Relaxed structures from a DFT study of the aqueous half-reaction [MoOF5]²⁻ + H⁺ + e⁻ ⇌ [MoF5(OH)]²⁻

They can include metastable forms and fragments. Learned potentials proposed many of the starting structures.

A dissolved species (5 F, 1 Mo and 1 O atoms, charge -2, doublet), relaxed in B3LYP-D4 in a continuum of water:
7
pbc="F F F"
Mo -0.072 -0.013 0.154
F 0.245 -1.949 -0.092
F 0.785 0.137 -1.691
F -0.208 1.955 0.013
F -1.752 -0.181 -0.875
F 1.787 0.186 0.798
O -0.785 -0.135 1.693

A dissolved species with 12 outer waters (5 F, 24 H, 1 Mo and 13 O atoms, charge -2, doublet), relaxed in B3LYP-D4 in a continuum of water:
43
pbc="F F F"
Mo -0.168 -2.28 -1.536
F 0.493 -0.496 -0.668
F -1.399 -2.227 0.041
F -1.394 -1.048 -2.472
F 1.234 -3.044 -0.372
F 1.198 -1.876 -2.86
O -0.759 -3.724 -2.17
O -0.714 -2.295 2.722
H -0.91 -2.423 1.771
H -1.551 -1.915 3.076
O -3.157 -1.089 3.373
H -3.169 -0.674 2.473
H -3.071 -0.346 3.989
O -2.955 -0.063 0.821
H -2.342 0.678 1.02
H -2.385 -0.772 0.46
O -1.116 1.926 1.566
H -1.331 2.436 2.362
H -0.433 1.257 1.842
O 0.691 -0.035 1.936
H 0.625 -0.239 0.972
H 0.268 -0.816 2.365
O 3.724 -1.913 -0.005
H 2.826 -2.289 -0.102
H 3.599 -1.06 0.476
O 4.532 -1.139 -2.528
H 4.254 -1.42 -1.622
H 5.472 -0.924 -2.439
O 3.351 0.553 1.244
H 3.042 1.018 0.43
H 2.511 0.344 1.706
O -0.053 3.09 -0.653
H -0.174 4.051 -0.66
H -0.441 2.772 0.201
O -4.146 2.19 -1.905
H -3.205 2.015 -2.157
H -4.486 2.759 -2.611
O 2.215 1.516 -1.119
H 1.655 0.709 -1.097
H 1.558 2.225 -0.954
O -1.531 1.69 -2.57
H -1.38 0.73 -2.449
H -0.976 2.146 -1.898

A dissolved species with 12 outer waters (5 F, 24 H, 1 Mo and 13 O atoms, charge -2, doublet), relaxed in B3LYP-D4 in a continuum of water:
43
pbc="F F F"
Mo 1.729 0.466 0.272
F 1.444 2.086 1.487
F 1.747 -0.506 1.988
F -0.272 0.45 0.306
F 3.642 0.832 0.508
F 1.685 1.829 -1.153
O 1.853 -0.889 -0.738
O 0.549 -1.033 -3.372
H 0.59 -0.066 -3.572
H 1.144 -1.137 -2.608
O -1.678 -0.667 -1.782
H -1.224 -0.288 -1
H -0.932 -0.881 -2.397
O -1.721 2.75 -0.225
H -1.15 2 0.037
H -1.947 2.548 -1.16
O -4.067 2.37 1.178
H -3.226 2.489 0.672
H -4.246 1.419 1.129
O -2.186 1.814 -2.819
H -2.992 1.917 -3.346
H -2.167 0.871 -2.518
O -2.047 -2.616 2.059
H -1.075 -2.763 2.197
H -2.485 -3.269 2.625
O 2.374 2.313 3.976
H 2.45 3.257 4.182
H 1.976 2.28 3.074
O 0.656 -3.009 2.184
H 1.058 -2.115 2.191
H 0.752 -3.3 1.246
O 0.749 -3.584 -0.545
H 1.127 -2.715 -0.77
H -0.227 -3.472 -0.663
O 0.507 1.731 -3.621
H 0.934 1.855 -2.747
H -0.45 1.858 -3.442
O -1.993 -3.206 -0.667
H -1.988 -2.318 -1.092
H -2.108 -3.017 0.294
O 4.765 1.149 3.04
H 4.457 0.991 2.127
H 3.99 1.578 3.465
